Relaxed structures: Cmme Pb2OClF(001) on P-3m1 BaMg2P2(10-11)

3 cells of Pb2OClF(001) on 3 of BaMg2P2(10-11), with [3-10] along [1-10-1]; the film is strained by +4.7% and −1.5% in the plane and −0.7% along its normal. The learned potential PET-MAD placed the film on the substrate, for up to three pairs of terminations. DFT then relaxed up to 6 Å on each side of the interface, with the rest of the substrate held and the rest of the film rigid, and the same atoms of each slab alone.

The interface (21 Ba, 24 Cl, 24 F, 42 Mg, 24 O, 42 P and 48 Pb atoms), relaxed in r2SCAN+rVV10:
225
Lattice="-6.525 -8.4632 0 6.525 -8.4632 0 0 0 60.48" pbc="T T F"
Mg 0.001 -13.741 7.548
Mg -2.174 -5.278 7.548
Mg 2.175 -5.278 7.548
P -2.173 -12.518 7.942
P 2.177 -12.518 7.942
P 0.002 -4.054 7.942
Ba -4.348 -10.03 8.05
Ba 0.002 -10.03 8.05
Ba 4.353 -10.03 8.05
P 0 -16.107 8.391
P -2.175 -7.644 8.391
P 2.175 -7.643 8.391
Mg -4.349 -6.472 9.215
Mg 0.001 -6.472 9.215
Mg 4.351 -6.472 9.215
Mg -2.175 -12.075 10.529
Mg 2.175 -12.075 10.529
Mg 0 -3.612 10.529
P -4.351 -10.827 11.283
P 0 -10.827 11.283
P 4.349 -10.827 11.283
Ba 0 -16.855 11.535
Ba -2.175 -8.392 11.535
Ba 2.175 -8.392 11.535
P -4.351 -5.937 11.748
P -0.001 -5.937 11.748
P 4.349 -5.937 11.748
Mg 0 -13.168 12.492
Mg -2.175 -4.705 12.492
Mg 2.175 -4.705 12.492
Mg -4.35 -10.387 13.915
Mg 0 -10.387 13.915
Mg 4.35 -10.387 13.915
P -2.175 -9.149 14.701
P 2.175 -9.149 14.701
P 0 -0.685 14.701
Ba -4.35 -6.708 14.89
Ba 0 -6.708 14.89
Ba 4.35 -6.708 14.89
P 0 -12.73 15.079
P -2.175 -4.267 15.079
P 2.175 -4.267 15.079
Mg -2.175 -11.491 15.866
Mg 2.175 -11.491 15.866
Mg 0 -3.028 15.866
Mg -2.175 -8.71 17.288
Mg 2.175 -8.71 17.288
Mg 0 -0.247 17.288
P -4.35 -7.472 18.075
P 0 -7.472 18.075
P 4.35 -7.472 18.075
Ba 0 -13.494 18.264
Ba -2.175 -5.031 18.264
Ba 2.175 -5.031 18.264
P -2.175 -11.053 18.453
P 2.175 -11.053 18.453
P 0 -2.59 18.453
Mg -4.35 -9.815 19.239
Mg 0 -9.815 19.239
Mg 4.35 -9.815 19.239
Mg -4.35 -7.033 20.661
Mg 0 -7.033 20.661
Mg 4.35 -7.033 20.661
P 0 -14.258 21.448
P -2.175 -5.795 21.448
P 2.175 -5.795 21.448
Ba -2.175 -11.817 21.637
Ba 2.175 -11.817 21.637
Ba 0 -3.354 21.637
P -4.35 -9.376 21.826
P 0 -9.376 21.826
P 4.35 -9.376 21.826
Mg 0 -16.601 22.613
Mg -2.175 -8.138 22.613
Mg 2.175 -8.138 22.613
Mg 0 -13.82 24.035
Mg -2.175 -5.356 24.035
Mg 2.175 -5.356 24.035
P -2.187 -12.586 24.786
P 2.161 -12.575 24.77
P 0.029 -4.12 24.84
Ba 4.345 -10.16 24.99
Ba -4.316 -10.114 25.044
Ba -0.027 -10.125 25.039
P 0.016 -16.165 25.163
P 2.143 -7.724 25.228
P -2.15 -7.681 25.279
Mg 4.326 -6.508 25.933
Mg -4.334 -6.454 25.976
Mg 0.02 -6.438 26.032
Mg -2.216 -12.15 27.343
Mg 2.102 -12.095 27.326
Mg 0.112 -3.583 27.425
P 4.353 -10.891 28.079
P -0.059 -10.981 28.205
P -4.289 -10.873 28.319
Ba -0.003 -0.027 28.283
Ba 2.14 -8.573 28.505
P 4.297 -6.146 28.452
P -4.355 -5.994 28.53
Ba -2.101 -8.435 28.762
P 0.067 -5.877 28.77
Mg -2.202 -4.793 28.76
Mg -0.107 -13.38 29.035
Mg 2.346 -4.779 29.309
F 0.144 -8.677 30.405
F -5.86 -8.333 30.687
F -0.281 -13.343 30.933
Pb -0.738 -10.62 31.59
Cl 3.077 -4.677 31.723
Pb -4.861 -10.301 31.796
Pb -1.011 -4.875 31.777
Pb 1.846 -13.415 31.886
Cl 3.463 -10.347 31.931
Cl -2.805 -7.798 31.853
Pb 1.613 -7.642 31.938
Pb 5.507 -7.517 31.986
O 0.218 -6.255 33.042
O 0.229 -3.402 32.958
O 0.534 -11.877 33.067
O 0.379 -9.098 33.119
O 0.478 -14.725 33.169
O 0.22 -0.579 33.21
Pb -0.886 -13.212 34.298
Cl -2.996 -10.548 34.27
Pb -1.058 -7.754 34.349
Pb 1.566 -4.786 34.332
Pb -1.085 -2.046 34.315
Pb 1.734 -10.442 34.379
Cl 3.452 -7.527 34.402
Cl -2.852 -4.923 34.361
Pb -4.88 -7.746 34.469
F 0.263 -14.73 35.941
F 0.265 -11.912 35.94
F 0.263 -9.088 35.941
F 0.265 -6.27 35.94
F 0.263 -3.446 35.941
F 0.265 -0.628 35.94
Pb 1.6 -13.334 37.527
Pb -4.925 -10.513 37.527
Pb -1.072 -10.489 37.526
Cl 3.525 -10.51 37.535
Cl -3 -7.689 37.535
Pb 1.6 -7.692 37.527
Pb 5.453 -7.668 37.526
Cl 3.525 -4.868 37.535
Pb -1.073 -4.847 37.526
O 0.263 -14.734 38.792
O 0.266 -11.909 38.787
O 0.263 -9.092 38.792
O 0.266 -6.267 38.787
O 0.263 -3.45 38.792
O 0.266 -0.625 38.787
Cl -2.997 -10.511 40.049
Cl 3.528 -7.69 40.049
Cl -2.997 -4.869 40.049
Pb -1.074 -13.311 40.051
Pb 1.602 -10.51 40.054
Pb -4.923 -7.689 40.054
Pb -1.074 -7.669 40.051
Pb 1.602 -4.868 40.054
Pb -1.074 -2.027 40.051
F 0.263 -14.73 41.638
F 0.265 -11.912 41.638
F 0.263 -9.088 41.638
F 0.265 -6.27 41.638
F 0.263 -3.446 41.638
F 0.265 -0.628 41.638
Pb 1.6 -13.334 43.224
Pb -4.925 -10.513 43.224
Pb -1.072 -10.489 43.223
Cl 3.525 -10.51 43.232
Cl -3 -7.689 43.232
Pb 1.6 -7.692 43.224
Pb 5.453 -7.668 43.223
Cl 3.525 -4.868 43.232
Pb -1.073 -4.847 43.223
O 0.263 -14.734 44.49
O 0.266 -11.909 44.484
O 0.263 -9.092 44.49
O 0.266 -6.267 44.484
O 0.263 -3.45 44.49
O 0.266 -0.625 44.484
Pb -1.074 -13.311 45.749
Cl -2.997 -10.511 45.746
Pb -1.074 -7.669 45.749
Cl 3.528 -7.69 45.746
Cl -2.997 -4.869 45.746
Pb -1.074 -2.027 45.749
Pb 1.602 -10.51 45.751
Pb -4.923 -7.689 45.751
Pb 1.602 -4.868 45.751
F 0.263 -14.73 47.336
F 0.265 -11.912 47.336
F 0.263 -9.088 47.336
F 0.265 -6.27 47.336
F 0.263 -3.446 47.336
F 0.265 -0.628 47.336
Pb 1.601 -13.272 48.949
Pb -4.924 -10.451 48.949
Pb -1.076 -10.546 48.946
Pb 5.449 -7.725 48.946
Pb 1.601 -7.63 48.949
Pb -1.076 -4.904 48.946
Cl 3.542 -10.506 48.974
Cl -2.983 -7.685 48.974
Cl 3.542 -4.864 48.974
O 0.263 -14.733 50.149
O 0.263 -9.091 50.149
O 0.263 -3.449 50.149
O 0.264 -11.909 50.331
O 0.264 -6.267 50.331
O 0.264 -0.625 50.331
Cl -3.001 -10.507 51.333
Cl 3.524 -7.686 51.333
Cl -3.001 -4.865 51.333
Pb -1.057 -13.448 51.496
Pb 1.583 -10.377 51.497
Pb -1.057 -7.806 51.496
Pb -4.942 -7.556 51.497
Pb 1.583 -4.735 51.497
Pb -1.057 -2.164 51.496
F 0.259 -14.745 52.882
F 0.259 -9.103 52.882
F 0.259 -3.461 52.882

The strained slab of Cmme Pb2OClF(001) alone (24 Cl, 24 F, 24 O and 48 Pb atoms), relaxed in r2SCAN+rVV10:
120
Lattice="-6.525 -8.4632 0 6.525 -8.4632 0 0 0 35.84" pbc="T T F"
F 0.048 -14.443 6.704
F 0.335 -9.142 6.74
F 0.226 -0.734 6.723
Pb 1.561 -13.434 8.004
Pb 5.579 -7.661 7.963
Pb -1.031 -10.386 8.09
Pb -4.912 -10.348 8.096
Pb 1.636 -7.841 8.133
Cl 3.503 -10.441 8.246
Cl -2.975 -7.699 8.224
Pb -1.112 -4.856 8.235
Cl 3.491 -4.889 8.252
O 0.297 -11.926 9.22
O 0.234 -6.286 9.301
O 0.239 -3.415 9.273
O 0.401 -14.744 9.405
O 0.287 -9.112 9.462
O 0.392 -0.596 9.455
Cl -2.734 -4.844 10.491
Pb -1.022 -13.322 10.55
Pb 1.633 -10.561 10.628
Cl -2.902 -10.488 10.614
Pb 1.627 -4.867 10.562
Pb -1.017 -1.97 10.637
Pb -4.847 -7.667 10.705
Pb -1.039 -7.692 10.709
Cl 3.345 -7.703 10.671
F 0.293 -14.731 12.234
F 0.295 -11.914 12.234
F 0.293 -9.089 12.234
F 0.295 -6.271 12.234
F 0.293 -3.447 12.234
F 0.295 -0.629 12.234
Pb 1.63 -13.335 13.82
Pb -4.895 -10.514 13.82
Pb -1.042 -10.49 13.819
Cl 3.555 -10.511 13.828
Cl -2.97 -7.69 13.828
Pb 1.63 -7.693 13.82
Pb 5.483 -7.669 13.819
Cl 3.555 -4.869 13.828
Pb -1.042 -4.848 13.819
O 0.293 -14.735 15.085
O 0.296 -11.91 15.08
O 0.293 -9.093 15.085
O 0.296 -6.268 15.08
O 0.293 -3.45 15.085
O 0.296 -0.626 15.08
Pb -1.044 -13.312 16.344
Cl -2.967 -10.512 16.342
Pb 1.632 -10.511 16.347
Pb -4.892 -7.69 16.347
Pb -1.044 -7.67 16.344
Cl 3.558 -7.691 16.342
Cl -2.967 -4.87 16.342
Pb 1.633 -4.869 16.347
Pb -1.044 -2.028 16.344
F 0.293 -14.731 17.931
F 0.295 -11.914 17.931
F 0.293 -9.089 17.931
F 0.295 -6.271 17.931
F 0.293 -3.447 17.931
F 0.295 -0.629 17.931
Pb 1.63 -13.335 19.517
Pb -4.895 -10.514 19.517
Pb -1.042 -10.49 19.516
Cl 3.555 -10.511 19.525
Cl -2.97 -7.69 19.525
Pb 1.63 -7.693 19.517
Pb 5.483 -7.669 19.516
Cl 3.555 -4.869 19.525
Pb -1.042 -4.848 19.516
O 0.293 -14.735 20.783
O 0.296 -11.91 20.777
O 0.293 -9.093 20.783
O 0.296 -6.268 20.777
O 0.293 -3.45 20.783
O 0.296 -0.626 20.777
Pb -1.044 -13.312 22.042
Cl -2.967 -10.512 22.04
Pb 1.632 -10.511 22.044
Pb -4.892 -7.69 22.044
Pb -1.044 -7.67 22.042
Cl 3.558 -7.691 22.04
Cl -2.967 -4.87 22.04
Pb 1.633 -4.869 22.044
Pb -1.044 -2.028 22.042
F 0.293 -14.731 23.629
F 0.295 -11.914 23.628
F 0.293 -9.089 23.629
F 0.295 -6.271 23.628
F 0.293 -3.447 23.629
F 0.295 -0.629 23.628
Pb 1.632 -13.273 25.242
Pb -4.894 -10.452 25.242
Pb -1.046 -10.547 25.239
Pb 5.479 -7.726 25.239
Pb 1.632 -7.631 25.242
Pb -1.046 -4.905 25.239
Cl 3.572 -10.507 25.267
Cl -2.953 -7.686 25.267
Cl 3.572 -4.865 25.267
O 0.293 -14.734 26.442
O 0.293 -9.092 26.442
O 0.293 -3.45 26.442
O 0.294 -11.91 26.624
O 0.294 -6.268 26.624
O 0.294 -0.626 26.624
Cl -2.971 -10.508 27.626
Cl 3.554 -7.687 27.626
Cl -2.971 -4.866 27.626
Pb -1.027 -13.449 27.79
Pb 1.613 -10.378 27.79
Pb -1.027 -7.807 27.79
Pb -4.912 -7.557 27.79
Pb 1.613 -4.736 27.79
Pb -1.027 -2.165 27.79
F 0.289 -14.746 29.175
F 0.289 -9.104 29.175
F 0.289 -3.462 29.175
